Relaxed crystal structures

K4MgWN4 (I222), relaxed in r2SCAN:
{"group": "I222", "cell": {"a": 6.253, "b": 10.841, "c": 5.496}, "sites": [["W", "2a", 0, 0, 0], ["Mg", "2c", 0, 0, 0.5], ["N", "8k", 0.1697, 0.0929, 0.2181], ["K", "8k", 0.1142, 0.3418, 0.2465]]}

CsMgWN3 (C2221), relaxed in r2SCAN:
{"group": "C222_1", "cell": {"a": 8.862, "b": 11.65, "c": 5.335}, "sites": [["W", "4a", 0.1292, 0, 0], ["Mg", "4a", 0.8061, 0, 0], ["N", "4b", 0, 0.0762, 0.25], ["N", "8c", 0.2476, 0.9103, 0.1938], ["Cs", "4b", 0, 0.6918, 0.25]]}
